Relaxed structures: amorphous Y0.5Zr0.5O1.5N0.17 on 4H-SiC

The learned potential PET-MAD made the insulator by melting and quenching. DFT then relaxed each cell, the stacks only partly.

A periodic stack with two interfaces, and hydrogen caps where the channel is cut (C120H24N7O61Si120Y17Zr17), relaxed in r2SCAN:
366
Lattice="9.2284 5.328 0 -9.2284 5.328 0 0 0 44.4666" pbc="T T T"
Si 1.517 2.688 -0.003
Si -3.053 5.351 -0.001
Si -1.528 7.968 0.037
Si 1.529 7.996 0.043
Si 3.105 5.322 0.073
Si 0.013 5.355 0.064
C -3.067 1.782 0.591
C -0.01 1.781 0.62
C -4.593 4.439 0.578
C 4.636 4.443 0.639
C -7.678 4.454 0.578
C -1.528 4.451 0.614
C -6.157 7.097 0.593
C -3.082 7.113 0.628
C 3.087 7.115 0.617
C -1.529 9.77 0.565
C 1.549 4.461 0.652
C 0.007 7.118 0.682
Si -3.073 1.776 2.494
Si -0.003 1.772 2.5
Si -7.69 4.447 2.491
Si -4.611 4.439 2.492
Si -1.537 4.438 2.51
Si 1.539 4.441 2.528
Si 4.621 4.439 2.52
Si 7.693 4.443 2.488
Si -6.155 7.097 2.493
Si -3.08 7.105 2.515
Si 0.001 7.107 2.542
Si 3.08 7.107 2.515
C -1.538 0.888 3.142
C 1.538 0.888 3.142
C -6.152 3.552 3.142
C -3.076 3.552 3.142
C 0 3.552 3.142
C 3.076 3.552 3.142
C 6.152 3.552 3.142
C -4.614 6.216 3.142
C -1.538 6.216 3.142
C 1.538 6.216 3.142
C 4.614 6.216 3.142
C 0 8.88 3.142
Si -1.538 0.888 5.036
Si 1.538 0.888 5.036
Si -6.152 3.552 5.036
Si -3.076 3.552 5.036
Si 0 3.552 5.036
Si 3.076 3.552 5.036
Si 6.152 3.552 5.036
Si -4.614 6.216 5.036
Si -1.538 6.216 5.036
Si 1.538 6.216 5.036
Si 4.614 6.216 5.036
Si 0 8.88 5.036
C -3.076 1.776 5.666
C 0 1.776 5.666
C 3.076 1.776 5.666
C -7.69 4.44 5.666
C -4.614 4.44 5.666
C -1.538 4.44 5.666
C 1.538 4.44 5.666
C 4.614 4.44 5.666
C 7.69 4.44 5.666
C -3.076 7.104 5.666
C 0 7.104 5.666
C 3.076 7.104 5.666
Si -3.076 1.776 7.554
Si 0 1.776 7.554
Si 3.076 1.776 7.554
Si -7.69 4.44 7.554
Si -4.614 4.44 7.554
Si -1.538 4.44 7.554
Si 1.538 4.44 7.554
Si 4.614 4.44 7.554
Si 7.69 4.44 7.554
Si -3.076 7.104 7.554
Si 0 7.104 7.554
Si 3.076 7.104 7.554
C 0 0 8.178
C -4.614 2.664 8.178
C -1.538 2.664 8.178
C 1.538 2.664 8.178
C 4.614 2.664 8.178
C -6.152 5.328 8.178
C -3.076 5.328 8.178
C 0 5.328 8.178
C 3.076 5.328 8.178
C 6.152 5.328 8.178
C -1.538 7.992 8.178
C 1.538 7.992 8.178
Si 0 0 10.071
Si -4.614 2.664 10.071
Si -1.538 2.664 10.071
Si 1.538 2.664 10.071
Si 4.614 2.664 10.071
Si -6.152 5.328 10.071
Si -3.076 5.328 10.071
Si 0 5.328 10.071
Si 3.076 5.328 10.071
Si 6.152 5.328 10.071
Si -1.538 7.992 10.071
Si 1.538 7.992 10.071
C -3.076 1.776 10.702
C 0 1.776 10.702
C 3.076 1.776 10.702
C -7.69 4.44 10.702
C -4.614 4.44 10.702
C -1.538 4.44 10.702
C 1.538 4.44 10.702
C 4.614 4.44 10.702
C 7.69 4.44 10.702
C -3.076 7.104 10.702
C 0 7.104 10.702
C 3.076 7.104 10.702
H -3.076 1.776 11.772
H 0 1.776 11.772
H 3.076 1.776 11.772
H -7.69 4.44 11.772
H -4.614 4.44 11.772
H -1.538 4.44 11.772
H 1.538 4.44 11.772
H 4.614 4.44 11.772
H 7.69 4.44 11.772
H -3.076 7.104 11.772
H 0 7.104 11.772
H 3.076 7.104 11.772
H -3.076 1.776 15.632
H 0 1.776 15.632
H 3.076 1.776 15.632
H -7.69 4.44 15.632
H -4.614 4.44 15.632
H -1.538 4.44 15.632
H 1.538 4.44 15.632
H 4.614 4.44 15.632
H 7.69 4.44 15.632
H -3.076 7.104 15.632
H 0 7.104 15.632
H 3.076 7.104 15.632
C -3.076 1.776 16.702
C 0 1.776 16.702
C 3.076 1.776 16.702
C -7.69 4.44 16.702
C -4.614 4.44 16.702
C -1.538 4.44 16.702
C 1.538 4.44 16.702
C 4.614 4.44 16.702
C 7.69 4.44 16.702
C -3.076 7.104 16.702
C 0 7.104 16.702
C 3.076 7.104 16.702
Si 0 0 17.333
Si -4.614 2.664 17.333
Si -1.538 2.664 17.333
Si 1.538 2.664 17.333
Si 4.614 2.664 17.333
Si -6.152 5.328 17.333
Si -3.076 5.328 17.333
Si 0 5.328 17.333
Si 3.076 5.328 17.333
Si 6.152 5.328 17.333
Si -1.538 7.992 17.333
Si 1.538 7.992 17.333
C 0 0 19.227
C -4.614 2.664 19.227
C -1.538 2.664 19.227
C 1.538 2.664 19.227
C 4.614 2.664 19.227
C -6.152 5.328 19.227
C -3.076 5.328 19.227
C 0 5.328 19.227
C 3.076 5.328 19.227
C 6.152 5.328 19.227
C -1.538 7.992 19.227
C 1.538 7.992 19.227
Si -3.076 1.776 19.85
Si 0 1.776 19.85
Si 3.076 1.776 19.85
Si -7.69 4.44 19.85
Si -4.614 4.44 19.85
Si -1.538 4.44 19.85
Si 1.538 4.44 19.85
Si 4.614 4.44 19.85
Si 7.69 4.44 19.85
Si -3.076 7.104 19.85
Si 0 7.104 19.85
Si 3.076 7.104 19.85
C -3.076 1.776 21.738
C 0 1.776 21.738
C 3.076 1.776 21.738
C -7.69 4.44 21.738
C -4.614 4.44 21.738
C -1.538 4.44 21.738
C 1.538 4.44 21.738
C 4.614 4.44 21.738
C 7.69 4.44 21.738
C -3.076 7.104 21.738
C 0 7.104 21.738
C 3.076 7.104 21.738
Si -1.538 0.888 22.369
Si 1.538 0.888 22.369
Si -6.152 3.552 22.369
Si -3.076 3.552 22.369
Si 0 3.552 22.369
Si 3.076 3.552 22.369
Si 6.152 3.552 22.369
Si -4.614 6.216 22.369
Si -1.538 6.216 22.369
Si 1.538 6.216 22.369
Si 4.614 6.216 22.369
Si 0 8.88 22.369
C -1.538 0.888 24.262
C 1.538 0.888 24.262
C -6.152 3.552 24.262
C -3.076 3.552 24.262
C 0 3.552 24.262
C 3.076 3.552 24.262
C 6.152 3.552 24.262
C -4.614 6.216 24.262
C -1.538 6.216 24.262
C 1.538 6.216 24.262
C 4.614 6.216 24.262
C 0 8.88 24.262
Si -3.076 1.78 24.869
Si -0.008 1.782 24.903
Si -4.606 4.436 24.913
Si -1.537 4.446 24.913
Si 1.522 4.436 24.911
Si 4.617 4.437 24.893
Si -6.153 7.101 24.912
Si -3.081 7.107 24.901
Si -0.009 7.1 24.905
Si 3.083 7.091 24.863
Si -1.537 9.765 24.865
Si 1.541 9.755 24.899
C -3.08 1.787 26.731
C 7.693 4.441 26.728
C 3.097 7.045 26.724
C -0.032 1.778 26.808
C -4.596 4.422 26.836
C 1.495 4.42 26.822
C 4.623 4.433 26.795
C -1.548 4.464 26.803
C -6.163 7.087 26.84
C -3.096 7.124 26.793
C -0.025 7.102 26.812
C 1.549 9.719 26.811
Si 6.186 5.364 27.331
Si 1.505 2.637 27.437
Si -1.598 2.702 27.434
Si -6.142 5.287 27.437
Si 3.054 5.274 27.372
Si 1.577 7.879 27.361
Si 4.612 7.934 27.377
Si -1.566 8.027 27.396
Si -0.009 10.638 27.355
Si 4.6 2.67 27.454
Si -0.047 5.347 27.538
Si -3.055 5.372 27.46
O 2.989 5.168 29.024
O 6.334 5.441 28.961
O 1.784 7.61 28.976
O 4.572 7.787 29.034
O 0.014 10.611 28.984
O 1.476 2.596 29.122
O -1.764 2.767 29.055
O 4.569 2.764 29.131
O -6.139 5.208 29.092
O -3.009 5.516 29.097
O -1.706 8.153 29.052
N -0.111 5.453 29.272
Y 1.398 9.324 30.149
Zr 5.874 4 30.261
Y -0.874 1.355 30.439
Y -3.776 4.013 30.406
Zr 1.084 4.195 30.419
Zr 3.365 6.615 30.393
Y -6.152 6.817 30.646
Zr -1.205 6.764 30.555
O 3.235 8.451 31.288
O 4.616 5.227 31.371
O -2.945 7.794 31.397
O -0.012 8.152 31.446
O -0.244 3.219 31.546
O -8.19 5.661 31.516
O 1.866 5.765 31.537
O 7.384 5.127 31.632
O 2.586 3.256 31.727
O -4.857 5.502 31.817
O -1.88 5.544 32.093
N -3.317 2.595 32.34
Zr -0.026 9.798 32.952
Y -3.532 6.638 33.13
Zr -5.109 3.214 33.188
Y -1.571 3.711 33.25
Zr 2.89 4.72 33.18
Y 5.906 5.649 33.191
N 3.675 6.654 33.827
O 4.579 3.868 33.883
O -1.758 9.223 34.024
O 1.652 9.047 34.117
O 0.072 0.597 34.236
O -3.942 4.574 34.348
O 1.852 4.607 34.912
O -0.839 3.197 35.162
O -3.368 7.059 35.298
O 2.434 1.81 35.407
O -0.346 6.764 35.4
Y 1.78 6.99 35.361
Zr -7.799 5.27 35.664
Zr -1.573 8.228 35.729
Y 4.097 3.122 35.974
Zr 0.752 3.064 36.216
Zr -4.204 5.202 36.318
O -0.043 9.377 36.573
N -6.082 4.61 36.753
O 6.486 3.823 37.245
O 0.638 1.209 37.259
O 2.43 6.752 37.418
O -3.43 3.75 37.459
O 2.553 3.499 37.554
O -4.479 6.879 37.575
O -0.229 3.992 37.875
Y 8.263 5.239 38.293
Y 3.605 8.358 38.462
Y 1.585 5.154 38.639
Y -6.493 6.581 38.585
Zr -2.012 3.436 38.899
Zr -3.474 8.251 39.054
O -1.214 1.802 39.692
O -5.94 4.756 39.82
O -3.909 2.602 39.865
O 6.017 4.795 39.915
O 0.001 9.862 39.982
O -5.049 7.536 40.051
N -1.995 7.624 40.145
O -2.409 4.757 40.276
O 0.257 5.768 40.349
O 1.611 1.923 40.354
O 2.899 4.838 40.448
O 2.612 7.504 40.467
Y 4.807 6.229 41.182
Y 1.699 9.586 41.315
Y -4.316 4.332 41.397
Zr -1.496 6.167 41.442
Zr 3.043 3.038 41.524
Y -1.702 9.499 41.485
Zr -0.023 1.851 41.628
Zr 1.688 6.178 41.693
N 0.023 0.056 42.628
O -6.04 5.203 42.734
O -1.493 2.704 42.775
O 4.542 2.723 42.828
N 1.436 2.79 42.77
O 6.108 5.344 42.773
O -2.98 5.408 42.808
O 1.491 7.917 42.849
O 4.644 7.935 42.758
O 3.154 5.301 42.869
O 0.042 5.519 42.884
O -1.491 7.818 42.858
Si 0.014 0.024 44.37
Si -4.597 2.655 44.417
Si -1.53 2.679 44.418
Si -6.127 5.323 44.388
Si 6.152 5.339 44.428
Si 4.607 2.672 44.458

A periodic stack with two interfaces, and hydrogen caps where the channel is cut (C120H24N7O61Si120Y17Zr17), relaxed in r2SCAN:
366
Lattice="9.2284 5.328 0 -9.2284 5.328 0 0 0 44.8398" pbc="T T T"
Si -1.55 2.645 0.013
Si -1.558 7.966 0.007
Si -6.133 5.337 0.373
C -0.004 1.764 0.622
C 3.085 1.793 0.604
C -4.599 4.426 0.599
C -1.548 4.441 0.6
C 1.53 4.404 0.616
C 4.621 4.443 0.589
C -7.693 4.452 0.622
C 0.017 7.095 0.591
C 3.076 7.099 0.6
C 6.143 7.107 0.621
C -1.522 9.748 0.615
C -3.091 7.113 0.657
Si -0.006 1.776 2.503
Si 3.079 1.789 2.539
Si -4.603 4.431 2.539
Si -1.537 4.442 2.496
Si 1.532 4.432 2.499
Si 4.623 4.442 2.481
Si 7.688 4.44 2.496
Si -3.076 7.11 2.515
Si 0.006 7.096 2.494
Si 3.078 7.096 2.492
Si 6.147 7.099 2.492
Si 1.53 9.767 2.553
C -1.538 0.888 3.142
C 1.538 0.888 3.142
C -6.152 3.552 3.142
C -3.076 3.552 3.142
C 0 3.552 3.142
C 3.076 3.552 3.142
C 6.152 3.552 3.142
C -4.614 6.216 3.142
C -1.538 6.216 3.142
C 1.538 6.216 3.142
C 4.614 6.216 3.142
C 0 8.88 3.142
Si -1.538 0.888 5.036
Si 1.538 0.888 5.036
Si -6.152 3.552 5.036
Si -3.076 3.552 5.036
Si 0 3.552 5.036
Si 3.076 3.552 5.036
Si 6.152 3.552 5.036
Si -4.614 6.216 5.036
Si -1.538 6.216 5.036
Si 1.538 6.216 5.036
Si 4.614 6.216 5.036
Si 0 8.88 5.036
C -3.076 1.776 5.666
C 0 1.776 5.666
C 3.076 1.776 5.666
C -7.69 4.44 5.666
C -4.614 4.44 5.666
C -1.538 4.44 5.666
C 1.538 4.44 5.666
C 4.614 4.44 5.666
C 7.69 4.44 5.666
C -3.076 7.104 5.666
C 0 7.104 5.666
C 3.076 7.104 5.666
Si -3.076 1.776 7.554
Si 0 1.776 7.554
Si 3.076 1.776 7.554
Si -7.69 4.44 7.554
Si -4.614 4.44 7.554
Si -1.538 4.44 7.554
Si 1.538 4.44 7.554
Si 4.614 4.44 7.554
Si 7.69 4.44 7.554
Si -3.076 7.104 7.554
Si 0 7.104 7.554
Si 3.076 7.104 7.554
C 0 0 8.178
C -4.614 2.664 8.178
C -1.538 2.664 8.178
C 1.538 2.664 8.178
C 4.614 2.664 8.178
C -6.152 5.328 8.178
C -3.076 5.328 8.178
C 0 5.328 8.178
C 3.076 5.328 8.178
C 6.152 5.328 8.178
C -1.538 7.992 8.178
C 1.538 7.992 8.178
Si 0 0 10.071
Si -4.614 2.664 10.071
Si -1.538 2.664 10.071
Si 1.538 2.664 10.071
Si 4.614 2.664 10.071
Si -6.152 5.328 10.071
Si -3.076 5.328 10.071
Si 0 5.328 10.071
Si 3.076 5.328 10.071
Si 6.152 5.328 10.071
Si -1.538 7.992 10.071
Si 1.538 7.992 10.071
C -3.076 1.776 10.702
C 0 1.776 10.702
C 3.076 1.776 10.702
C -7.69 4.44 10.702
C -4.614 4.44 10.702
C -1.538 4.44 10.702
C 1.538 4.44 10.702
C 4.614 4.44 10.702
C 7.69 4.44 10.702
C -3.076 7.104 10.702
C 0 7.104 10.702
C 3.076 7.104 10.702
H -3.076 1.776 11.772
H 0 1.776 11.772
H 3.076 1.776 11.772
H -7.69 4.44 11.772
H -4.614 4.44 11.772
H -1.538 4.44 11.772
H 1.538 4.44 11.772
H 4.614 4.44 11.772
H 7.69 4.44 11.772
H -3.076 7.104 11.772
H 0 7.104 11.772
H 3.076 7.104 11.772
H -3.076 1.776 15.632
H 0 1.776 15.632
H 3.076 1.776 15.632
H -7.69 4.44 15.632
H -4.614 4.44 15.632
H -1.538 4.44 15.632
H 1.538 4.44 15.632
H 4.614 4.44 15.632
H 7.69 4.44 15.632
H -3.076 7.104 15.632
H 0 7.104 15.632
H 3.076 7.104 15.632
C -3.076 1.776 16.702
C 0 1.776 16.702
C 3.076 1.776 16.702
C -7.69 4.44 16.702
C -4.614 4.44 16.702
C -1.538 4.44 16.702
C 1.538 4.44 16.702
C 4.614 4.44 16.702
C 7.69 4.44 16.702
C -3.076 7.104 16.702
C 0 7.104 16.702
C 3.076 7.104 16.702
Si 0 0 17.333
Si -4.614 2.664 17.333
Si -1.538 2.664 17.333
Si 1.538 2.664 17.333
Si 4.614 2.664 17.333
Si -6.152 5.328 17.333
Si -3.076 5.328 17.333
Si 0 5.328 17.333
Si 3.076 5.328 17.333
Si 6.152 5.328 17.333
Si -1.538 7.992 17.333
Si 1.538 7.992 17.333
C 0 0 19.227
C -4.614 2.664 19.227
C -1.538 2.664 19.227
C 1.538 2.664 19.227
C 4.614 2.664 19.227
C -6.152 5.328 19.227
C -3.076 5.328 19.227
C 0 5.328 19.227
C 3.076 5.328 19.227
C 6.152 5.328 19.227
C -1.538 7.992 19.227
C 1.538 7.992 19.227
Si -3.076 1.776 19.85
Si 0 1.776 19.85
Si 3.076 1.776 19.85
Si -7.69 4.44 19.85
Si -4.614 4.44 19.85
Si -1.538 4.44 19.85
Si 1.538 4.44 19.85
Si 4.614 4.44 19.85
Si 7.69 4.44 19.85
Si -3.076 7.104 19.85
Si 0 7.104 19.85
Si 3.076 7.104 19.85
C -3.076 1.776 21.738
C 0 1.776 21.738
C 3.076 1.776 21.738
C -7.69 4.44 21.738
C -4.614 4.44 21.738
C -1.538 4.44 21.738
C 1.538 4.44 21.738
C 4.614 4.44 21.738
C 7.69 4.44 21.738
C -3.076 7.104 21.738
C 0 7.104 21.738
C 3.076 7.104 21.738
Si -1.538 0.888 22.368
Si 1.538 0.888 22.368
Si -6.152 3.552 22.368
Si -3.076 3.552 22.368
Si 0 3.552 22.368
Si 3.076 3.552 22.368
Si 6.152 3.552 22.368
Si -4.614 6.216 22.368
Si -1.538 6.216 22.368
Si 1.538 6.216 22.368
Si 4.614 6.216 22.368
Si 0 8.88 22.368
C -1.538 0.888 24.262
C 1.538 0.888 24.262
C -6.152 3.552 24.262
C -3.076 3.552 24.262
C 0 3.552 24.262
C 3.076 3.552 24.262
C 6.152 3.552 24.262
C -4.614 6.216 24.262
C -1.538 6.216 24.262
C 1.538 6.216 24.262
C 4.614 6.216 24.262
C 0 8.88 24.262
Si 0.013 1.768 24.866
Si 3.071 1.778 24.895
Si -7.691 4.439 24.89
Si -4.615 4.442 24.89
Si -1.54 4.434 24.894
Si 1.538 4.446 24.889
Si 4.608 4.439 24.904
Si -3.079 7.108 24.904
Si -0.008 7.108 24.915
Si 3.08 7.109 24.9
Si 6.15 7.092 24.878
Si -1.536 9.767 24.921
C 0.044 1.758 26.716
C 6.152 7.071 26.748
C 3.057 1.786 26.793
C -1.548 4.411 26.797
C 4.587 4.438 26.822
C 7.689 4.443 26.841
C -4.611 4.458 26.782
C 1.531 4.47 26.78
C -3.091 7.116 26.821
C -0.026 7.11 26.826
C 3.093 7.131 26.8
C 1.541 9.763 26.755
Si -1.496 2.568 27.319
Si -4.557 2.684 27.383
Si 1.506 2.697 27.388
Si 4.577 2.657 27.426
Si -9.186 5.334 27.437
Si -6.174 5.322 27.397
Si -3.076 5.333 27.39
Si -0.018 5.325 27.407
Si 6.134 5.316 27.444
Si 3.051 5.371 27.41
Si 1.526 8.014 27.43
Si -1.557 7.998 27.492
O -1.4 2.289 28.901
O -4.364 2.763 29.023
O 1.487 2.807 29.04
O -0.042 5.248 29.047
O -6.204 5.396 29.026
O 1.559 8.022 29.033
O 4.498 2.644 29.13
O 6.018 5.198 29.104
O -9.109 5.332 29.05
O -3.016 5.373 29.071
O 3.037 5.463 29.1
O -1.721 7.998 29.162
Y -2.434 3.484 30.132
Zr 2.607 1.577 30.28
Y 3.17 7.653 30.305
Zr 4.439 4.541 30.399
Y 7.93 4.671 30.449
Zr -3.09 6.948 30.453
Zr 1.002 4.734 30.637
O 2.743 3.654 31.14
O -4.915 6.279 31.314
O 5.924 3.511 31.398
O -0.655 4.117 31.596
O 4.468 6.145 31.585
O 1.44 6.499 31.562
O 7.496 6.266 31.907
O -7.455 6.33 31.967
O -3.381 3.287 32.051
O 2.94 8.9 32.091
N -2.342 6.467 32.278
O -0.268 9.255 32.336
Zr 1.212 8.122 32.854
Zr -5.722 5.343 33.026
Zr 5.855 6.754 33.011
Zr -2.149 4.595 33.112
Y 0.055 0.885 33.392
Zr -3.148 8.106 33.498
O 6.095 4.779 33.939
O -1.644 2.505 34.08
O -4.091 4.718 34.142
O -7.397 4.761 34.128
O -4.97 7.335 34.072
O 1.173 7.324 34.694
O -1.061 5.011 34.787
N 1.149 2.402 35.121
N 5.003 6.928 35.075
O -2.018 7.846 35.097
O 8.49 5.351 35.323
Zr 3.073 2.511 35.734
Zr -0.533 3.235 35.725
Y 2.923 6.416 35.831
Zr 6.603 5.697 35.863
Y 0.822 9.242 35.953
Y -4.11 3.651 36.132
Zr -1.449 6.382 36.326
O 3.533 4.328 36.368
O 2.966 8.594 36.496
O -2.052 2.303 36.793
O -3.078 5.586 37.045
O -0.144 4.724 37.233
N -5.949 7.023 37.594
N -0.361 7.477 37.741
O 6.566 5.102 37.771
O 0.919 10.109 37.948
O 2.449 6.29 38.049
O -4.306 3.394 38.524
Zr 0.593 5.913 38.67
Y 2.697 8.599 38.713
Y 3.667 3.957 38.769
Zr 1.749 1.142 38.907
Y -2.683 1.984 38.921
Y -4.266 5.91 38.959
Y -0.993 9.371 39.071
O 1.783 3.07 39.634
N -6.259 5.297 39.954
O -4.274 7.975 39.986
O 0.053 0.281 40.441
O 1.29 8.23 40.379
O 3.241 5.198 40.492
O 6.277 5.85 40.468
O -1.517 2.685 40.562
O 0.097 5.387 40.586
O -2.907 5.779 40.649
O -1.54 8.249 40.773
Y 1.758 4.101 41.646
Y -7.564 4.678 41.673
Zr -3.226 7.503 41.674
Y -1.73 4.393 41.827
Zr -1.454 0.946 41.87
Y 4.559 6.131 41.939
Y 0.065 7.216 41.903
N 6.321 5.399 43.078
O 4.574 7.986 43.132
O 1.57 2.537 43.153
O -1.5 2.612 43.208
O 0.019 5.247 43.159
O -9.184 5.349 43.167
O 2.972 5.273 43.207
O -3.107 5.467 43.199
O -1.62 7.812 43.229
O -4.581 7.955 43.151
O 1.544 8.216 43.193
Si 4.614 7.968 44.749
Si 1.518 2.631 44.764
Si 4.64 2.68 44.778
Si 0.009 5.297 44.821
Si 3.056 5.302 44.835
Si 6.187 5.331 44.755
Si 9.206 5.334 44.816
Si -3.074 5.375 44.812
Si 1.562 8.001 44.819
